Relaxed point defects in IrSbS (P213)

Each is one defect in a periodic cell, named by the atoms that it adds and removes. Nearby atoms may have rearranged, and its site needn't be the most stable one. Unless it was free, the lattice is the bulk crystal's, which may come from another functional.

S in place of one Ir atom (Ir15S17Sb16, charge +2, atomic moments summing to 0.8 μB), relaxed in r2SCAN+rVV10:
48
Lattice="6.0529 -6.0529 -6.0529 6.0529 6.0529 -6.0529 6.0529 -6.0529 6.0529" pbc="T T T"
Sb 9.799 -2.277 -8.351
S 11.383 0.708 -8.392
Sb 8.496 -5.264 -6.827
S 12.824 -2.331 -6.767
Sb 8.334 0.721 -6.776
S 6.863 3.576 -6.812
Ir 12.056 -0.101 -6.166
Ir 15.052 -2.967 -5.997
Ir 9.019 -2.939 -5.97
Ir 9.03 3.064 -5.966
S 6.174 -5.896 -5.947
S 9.8 -0.727 -5.36
S 15.672 -6.803 -5.262
Sb 11.377 -3.774 -5.312
Sb 5.293 -3.616 -5.274
Sb 12.817 -6.787 -3.79
Sb 12.828 -0.768 -3.78
Sb 6.802 -0.741 -3.768
S 14.418 -3.754 -3.74
S 8.398 -3.715 -3.723
S 8.368 2.302 -3.748
Sb 6.827 -6.822 -3.632
Ir 9.158 -5.961 -3.117
Ir 15.165 -5.963 -3.093
Ir 9.16 0.084 -3.125
Ir 12.186 -3.137 -2.953
Ir 6.106 2.934 -2.971
Ir 6.138 -3.102 -2.939
Sb 9.817 -8.339 -2.31
S 11.381 -5.356 -2.317
Sb 3.758 -2.302 -2.284
Sb 9.844 -2.265 -2.268
S 5.347 0.718 -2.342
S 12.834 -8.366 -0.733
Sb 8.351 -5.3 -0.749
S 6.754 -2.301 -0.725
Sb 8.351 0.715 -0.741
Ir 12.019 -6.154 -0.068
Ir 5.964 -0.073 -0.106
Ir 8.993 -2.948 0.076
S 9.77 -6.765 0.701
Sb 5.342 -3.79 0.703
Sb 11.367 -3.761 0.706
S 3.723 -0.728 0.692
S 8.367 -3.749 2.303
Ir 9.132 -5.993 2.924
Ir 6.139 -3.105 3.084
S 5.304 -5.255 3.519

S in place of one Ir atom (Ir15S17Sb16, charge +4, atomic moments summing to 0.8 μB), loosely relaxed in r2SCAN+rVV10:
48
Lattice="6.0529 -6.0529 -6.0529 6.0529 6.0529 -6.0529 6.0529 -6.0529 6.0529" pbc="T T T"
Sb 9.809 -2.29 -8.341
Sb 8.509 -5.264 -6.829
S 6.786 -2.302 -6.783
S 12.822 -2.335 -6.767
Sb 8.341 0.708 -6.775
S 6.881 3.494 -6.834
Ir 12.057 -0.111 -6.173
Ir 15.048 -2.96 -5.99
Ir 8.998 -2.934 -5.964
S 6.157 -5.916 -5.948
S 9.808 -0.734 -5.36
Sb 11.37 -3.774 -5.314
Sb 5.29 -3.607 -5.278
S 15.571 -6.819 -5.248
Sb 12.805 -6.777 -3.784
Sb 12.855 -0.774 -3.798
Sb 6.808 -0.742 -3.771
S 8.369 2.311 -3.752
S 14.427 -3.755 -3.74
S 8.396 -3.718 -3.72
Sb 6.833 -6.824 -3.613
Ir 9.165 -5.955 -3.119
Ir 15.215 -5.966 -3.113
Ir 9.176 0.093 -3.131
Ir 6.11 2.935 -2.97
Ir 12.178 -9.161 -2.94
Ir 6.147 -3.108 -2.94
Ir 12.193 -3.131 -2.944
Sb 9.804 -8.331 -2.295
S 11.376 -5.351 -2.317
S 5.336 -5.336 -2.319
Sb 3.77 -2.292 -2.292
Sb 9.84 -2.263 -2.273
S 5.351 0.716 -2.341
Sb 8.331 0.749 -0.768
Sb 8.355 -5.3 -0.745
S 6.747 -2.298 -0.732
Ir 12.022 -6.167 -0.076
Ir 5.958 -0.077 -0.111
Ir 2.97 -2.954 0.088
Ir 8.992 -2.927 0.086
S 9.777 -6.76 0.706
Sb 5.346 -3.801 0.687
Sb 11.354 -3.778 0.727
S 3.743 -0.719 0.717
S 8.365 -3.748 2.319
Ir 9.141 -5.986 2.926
S 5.296 -5.235 3.459

S in place of one Ir atom (Ir15S17Sb16, charge -2, atomic moments summing to 0.8 μB), loosely relaxed in r2SCAN+rVV10:
48
Lattice="6.0529 -6.0529 -6.0529 6.0529 6.0529 -6.0529 6.0529 -6.0529 6.0529" pbc="T T T"
Ir 12.194 -3.089 -8.999
Sb 9.833 -2.284 -8.315
Sb 8.202 -5.324 -6.766
Sb 14.347 -5.255 -6.844
S 6.766 -2.325 -6.756
S 12.807 -2.316 -6.772
Sb 8.356 0.716 -6.783
S 6.917 3.544 -6.829
Ir 12.062 -0.083 -6.149
Ir 9.021 -2.962 -5.966
S 15.571 -6.821 -5.272
Sb 5.327 -3.844 -5.305
Sb 11.354 -3.77 -5.315
S 9.807 -0.713 -5.346
Sb 5.343 2.281 -5.314
Sb 6.847 -6.804 -3.827
Sb 12.828 -6.753 -3.774
Sb 6.786 -0.76 -3.77
S 8.417 -3.709 -3.706
S 14.459 -3.726 -3.743
S 8.385 2.337 -3.746
Ir 9.181 -5.954 -3.073
Ir 15.208 -5.965 -3.106
Ir 3.095 0.092 -3.083
Ir 9.13 0.125 -3.143
Ir 12.215 -3.118 -2.966
Ir 6.14 -3.097 -2.948
Sb 9.843 -8.304 -2.289
S 5.401 -5.363 -2.336
S 11.429 -5.308 -2.319
Sb 3.794 -2.273 -2.282
S 5.33 0.702 -2.33
Sb 9.919 -2.17 -2.183
Sb 8.36 -5.324 -0.745
S 6.782 -2.307 -0.721
S 11.342 -0.531 -0.204
Ir 12.042 -6.143 -0.072
Ir 5.974 -0.06 -0.096
Ir 9.039 -8.998 0.078
Ir 3.011 -3.009 0.077
Ir 8.98 -2.98 0.12
S 9.795 -6.777 0.703
Sb 5.364 -3.776 0.717
S 3.729 -0.688 0.678
Sb 6.791 -6.779 2.288
S 8.381 -3.743 2.343
Ir 6.155 -3.052 3.046
S 5.309 -5.208 3.505

S in place of one Sb atom (Ir16S17Sb15, charge -3), loosely relaxed in r2SCAN+rVV10:
48
Lattice="6.0529 -6.0529 -6.0529 6.0529 6.0529 -6.0529 6.0529 -6.0529 6.0529" pbc="T T T"
Sb 12.841 -0.757 -9.841
Sb 9.806 -2.288 -8.353
S 11.379 0.697 -8.378
Sb 8.343 0.732 -6.776
S 12.783 -2.324 -6.738
S 6.758 3.744 -6.745
Ir 12.049 -0.079 -6.137
Ir 8.988 -2.938 -6.014
Ir 15.044 -2.946 -5.98
S 15.842 -6.759 -5.327
Sb 11.3 -3.773 -5.261
S 9.789 -0.741 -5.305
Sb 12.813 -6.785 -3.761
S 8.25 -3.832 -3.85
Sb 6.83 -0.806 -3.768
Sb 12.81 -0.741 -3.756
S 14.366 -3.728 -3.717
S 8.367 2.282 -3.723
Ir 9.132 -6.021 -3.122
Ir 15.177 -5.977 -3.097
Ir 9.16 0.049 -3.08
Ir 6.068 -3.124 -2.951
Ir 6.114 2.946 -2.953
Ir 12.151 -9.154 -2.948
Ir 12.094 -3.076 -2.912
Sb 9.802 -8.337 -2.277
S 11.357 -5.312 -2.307
Sb 3.741 -2.277 -2.285
S 5.349 0.681 -2.333
S 9.996 -2.088 -2.093
Sb 8.33 -5.25 -0.806
Sb 2.261 0.765 -0.767
S 12.781 -8.373 -0.705
S 6.78 -2.301 -0.732
Sb 8.344 0.734 -0.733
Ir 12.038 -6.134 -0.058
Ir 5.971 -0.063 -0.075
Ir 12.032 -0.078 -0.089
Ir 9.045 -2.919 0.036
Ir 2.957 -2.957 0.081
S 9.762 -6.749 0.679
Sb 5.329 -3.769 0.73
Sb 11.365 -3.769 0.736
S 3.714 -0.714 0.691
Sb 11.335 -9.855 0.756
S 8.376 -3.729 2.26
Ir 9.131 -5.978 2.934
S 5.339 -5.321 3.748

S in place of one Sb atom (Ir16S17Sb15, charge -2, atomic moments summing to 0.9 μB), loosely relaxed in r2SCAN+rVV10:
48
Lattice="6.0529 -6.0529 -6.0529 6.0529 6.0529 -6.0529 6.0529 -6.0529 6.0529" pbc="T T T"
Sb 12.849 -0.759 -9.848
Sb 9.814 -2.291 -8.358
S 11.395 0.698 -8.391
S 12.795 -2.33 -6.75
Sb 8.355 0.73 -6.78
S 6.776 3.745 -6.754
Ir 12.054 -0.083 -6.15
Ir 8.991 -2.957 -6.011
S 15.851 -6.76 -5.334
Sb 11.318 -3.777 -5.282
S 9.798 -0.745 -5.319
Sb 5.33 2.28 -5.331
Sb 12.827 -6.783 -3.771
S 8.302 -3.801 -3.812
Sb 6.834 -0.795 -3.775
Sb 12.824 -0.741 -3.769
S 14.373 -3.728 -3.721
S 8.379 2.267 -3.729
Ir 9.138 -6.012 -3.127
Ir 15.19 -5.977 -3.1
Ir 9.176 0.037 -3.079
Ir 6.095 -3.125 -2.972
Ir 6.123 2.939 -2.96
Ir 12.107 -3.082 -2.929
Sb 9.812 -8.344 -2.289
S 11.369 -5.315 -2.321
Sb 3.757 -2.284 -2.294
S 5.36 0.687 -2.343
S 10.033 -2.067 -2.075
Sb 8.347 -5.266 -0.799
Sb 2.276 0.752 -0.764
S 12.795 -8.378 -0.717
S 6.794 -2.306 -0.743
Sb 8.354 0.732 -0.736
Ir 12.045 -6.142 -0.076
Ir 5.98 -0.073 -0.087
Ir 12.042 -0.08 -0.094
Ir 9.051 -2.927 0.026
Ir 9.002 -9.003 0.071
Ir 2.969 -2.958 0.075
Sb 11.356 -9.85 0.738
S 9.773 -6.755 0.679
Sb 5.34 -3.773 0.716
S 3.727 -0.72 0.687
S 8.388 -3.73 2.253
Ir 9.145 -5.979 2.928
Ir 6.115 -3.099 3.088
S 5.357 -5.322 3.735

S in place of one Sb atom (Ir36S37Sb35, charge +1), relaxed in r2SCAN+rVV10:
108
Lattice="0 -6.0529 -12.1059 -12.1059 0 6.0529 -6.0529 12.1059 0" pbc="T T T"
S -3.727 -3.728 -9.778
Sb -5.309 -0.737 -9.823
S -3.728 2.324 -9.792
Sb -5.313 5.318 -9.83
Ir -2.943 0.077 -9.157
Ir -8.999 6.133 -9.146
Ir -5.975 -3.097 -8.99
Ir -5.97 2.955 -9.003
S -6.758 -5.345 -8.362
S -6.754 0.706 -8.366
S -6.751 6.756 -8.369
Sb -8.341 -2.288 -8.32
Sb -2.271 -2.289 -8.338
Sb -8.333 3.771 -8.328
Sb -9.824 -5.31 -6.794
S -11.402 -2.315 -6.756
S -5.354 -2.316 -6.751
Sb -9.815 0.732 -6.784
Sb -3.766 0.748 -6.797
S -11.397 3.732 -6.757
S -5.346 3.739 -6.762
Sb -9.823 6.795 -6.785
Ir -12.181 -0.073 -6.126
Ir -6.128 -0.078 -6.124
Ir -12.185 5.977 -6.122
Ir -6.133 5.981 -6.13
Ir -3.121 -2.943 -5.971
Ir -15.213 3.103 -5.992
Ir -9.146 3.083 -5.967
Ir -3.101 3.113 -5.984
Ir -9.159 -2.954 -5.925
S -14.43 -0.698 -5.352
S -14.43 5.349 -5.355
Sb -12.841 -3.767 -5.312
Sb -6.805 -3.773 -5.299
S -8.362 -0.732 -5.337
S -2.326 -0.703 -5.347
Sb -12.85 2.286 -5.312
Sb -6.784 2.283 -5.308
S -8.378 5.34 -5.339
Sb -6.806 8.343 -5.325
Sb -11.356 -0.747 -3.773
Sb -5.321 -0.723 -3.757
Sb -11.375 5.302 -3.765
Sb -5.315 5.319 -3.771
S -9.755 -3.701 -3.7
S -9.76 2.228 -3.694
S -3.729 2.327 -3.732
S -9.876 8.403 -3.704
Ir -2.948 0.077 -3.099
Ir -9.028 6.125 -3.094
Ir -15.058 6.18 -3.109
Ir -11.976 -3.104 -2.952
Ir -8.964 -0.039 -3.047
Ir -5.984 9.012 -2.981
Ir -12.026 2.933 -2.945
Ir -5.975 2.954 -2.949
Ir -12.148 9.055 -2.909
S -8.346 -2.294 -2.296
S -12.807 0.699 -2.315
S -6.747 0.696 -2.291
Sb -14.391 3.782 -2.297
Sb -8.333 3.764 -2.279
S -12.833 6.758 -2.304
S -6.768 6.761 -2.322
Sb -8.345 9.825 -2.28
Sb -15.88 6.806 -0.754
Sb -3.772 6.802 -0.761
S -11.4 -2.303 -0.73
Sb -9.812 0.738 -0.721
Sb -3.759 0.752 -0.734
S -11.401 3.734 -0.704
S -5.344 3.742 -0.706
Sb -9.824 6.798 -0.731
S -11.414 9.814 -0.695
S -5.354 9.788 -0.725
Ir -12.183 -0.071 -0.08
Ir -6.119 -0.06 -0.061
Ir -12.189 5.981 -0.075
Ir -6.132 5.984 -0.078
Ir -6.133 12.03 -0.083
Ir -15.159 9.196 -0.046
Ir -9.152 3.11 0.081
Ir -3.096 3.114 0.08
Ir -9.158 9.16 0.079
S -8.354 -0.697 0.695
Sb -12.849 2.29 0.743
S -8.375 5.347 0.713
S -14.429 5.353 0.695
Sb -12.832 8.349 0.733
Sb -6.795 8.344 0.741
S -8.374 11.4 0.711
Sb -6.788 2.299 0.753
S -15.812 8.404 2.222
Sb -11.366 -0.73 2.278
S -9.785 2.326 2.328
Sb -11.362 5.317 2.285
S -9.781 8.374 2.33
Sb -11.359 11.372 2.294
Ir -9.003 0.08 2.948
Ir -15.054 6.141 2.925
Ir -9 6.125 2.962
Ir -12.029 2.957 3.103
Ir -12.03 9.009 3.103
S -12.815 0.709 3.735
S -12.81 6.761 3.736
Sb -14.389 3.782 3.767
Sb -14.39 9.827 3.752

One Ir vacancy (Ir35S36Sb36, charge -3), relaxed in r2SCAN+rVV10:
107
Lattice="0 -6.0529 -12.1059 -12.1059 0 6.0529 -6.0529 12.1059 0" pbc="T T T"
S -3.74 -3.742 -9.791
Sb -5.313 -0.759 -9.831
S -3.732 2.32 -9.783
Sb -5.315 5.317 -9.819
Ir -2.955 0.079 -9.154
Ir -9.016 6.127 -9.149
Ir -5.977 -3.099 -9.015
Ir -5.976 2.953 -9.003
S -6.736 -5.373 -8.38
S -6.756 0.701 -8.373
S -6.743 6.763 -8.367
Sb -8.323 -2.292 -8.346
Sb -2.294 -2.292 -8.347
Sb -8.346 3.781 -8.345
Sb -9.823 -5.307 -6.785
S -11.405 -2.325 -6.757
Sb -9.821 0.742 -6.799
Sb -3.766 0.733 -6.787
S -11.397 3.74 -6.774
S -5.349 3.739 -6.763
Sb -9.833 6.792 -6.81
S -5.338 -2.314 -6.743
Ir -12.18 -0.076 -6.126
Ir -6.13 -0.076 -6.124
Ir -12.184 5.978 -6.12
Ir -6.122 5.982 -6.126
Ir -3.103 -2.957 -5.98
Ir -9.154 -2.949 -5.98
Ir -15.204 3.104 -5.984
Ir -9.154 3.102 -5.979
Ir -3.104 3.098 -5.975
S -8.375 -0.708 -5.353
S -2.319 -0.721 -5.358
Sb -12.865 -3.779 -5.31
Sb -6.793 -3.763 -5.313
S -14.424 -0.695 -5.337
Sb -12.842 2.287 -5.321
Sb -6.794 2.284 -5.314
S -14.428 5.343 -5.343
S -8.379 5.347 -5.347
Sb -6.796 8.339 -5.311
Sb -11.365 -0.743 -3.766
Sb -11.366 5.31 -3.768
Sb -5.313 5.319 -3.766
S -9.779 -3.728 -3.725
Sb -5.331 -0.715 -3.732
S -9.785 2.324 -3.724
S -3.734 2.319 -3.728
S -9.78 8.375 -3.73
Ir -9.008 0.078 -3.112
Ir -2.952 0.095 -3.079
Ir -15.055 6.122 -3.098
Ir -9.006 6.123 -3.095
Ir -12.029 -3.103 -2.952
Ir -12.035 2.949 -2.955
Ir -5.977 2.968 -2.98
Ir -12.024 8.988 -2.953
Ir -5.982 9.011 -2.952
S -6.783 0.757 -2.362
Sb -8.321 -2.272 -2.267
S -12.812 0.703 -2.316
Sb -14.391 3.765 -2.282
Sb -8.327 3.767 -2.266
S -12.811 6.751 -2.31
S -6.762 6.764 -2.313
Sb -8.34 9.838 -2.273
S -11.406 -2.316 -0.709
Sb -9.784 0.726 -0.711
Sb -3.924 0.729 -0.728
S -11.418 3.735 -0.715
S -5.372 3.717 -0.684
Sb -15.87 6.797 -0.742
Sb -9.819 6.782 -0.729
Sb -3.762 6.791 -0.737
S -11.349 9.738 -0.726
S -5.342 9.789 -0.709
Ir -12.182 -0.074 -0.081
Ir -12.191 5.977 -0.07
Ir -6.122 5.982 -0.073
Ir -6.125 12.031 -0.069
Ir -9.134 3.105 0.1
Ir -3.095 3.091 0.075
Ir -15.222 9.15 0.084
Ir -9.138 9.123 0.079
Sb -6.785 2.125 0.725
Sb -12.847 2.283 0.739
S -14.43 5.343 0.713
S -8.366 5.325 0.712
Sb -6.787 8.336 0.746
Sb -12.82 8.375 0.732
S -8.393 11.415 0.682
S -8.424 -0.736 0.763
Sb -11.382 11.375 2.131
Sb -11.376 -0.731 2.287
S -9.782 2.321 2.326
Sb -11.369 5.311 2.287
S -15.833 8.374 2.329
S -9.782 8.375 2.325
Ir -9.034 0.077 2.972
Ir -15.057 6.12 2.955
Ir -9.003 6.124 2.952
Ir -12.035 2.949 3.1
Ir -12.005 9.024 3.111
S -12.832 0.707 3.746
S -12.817 6.741 3.739
Sb -14.399 3.756 3.781
Sb -14.373 9.832 3.767
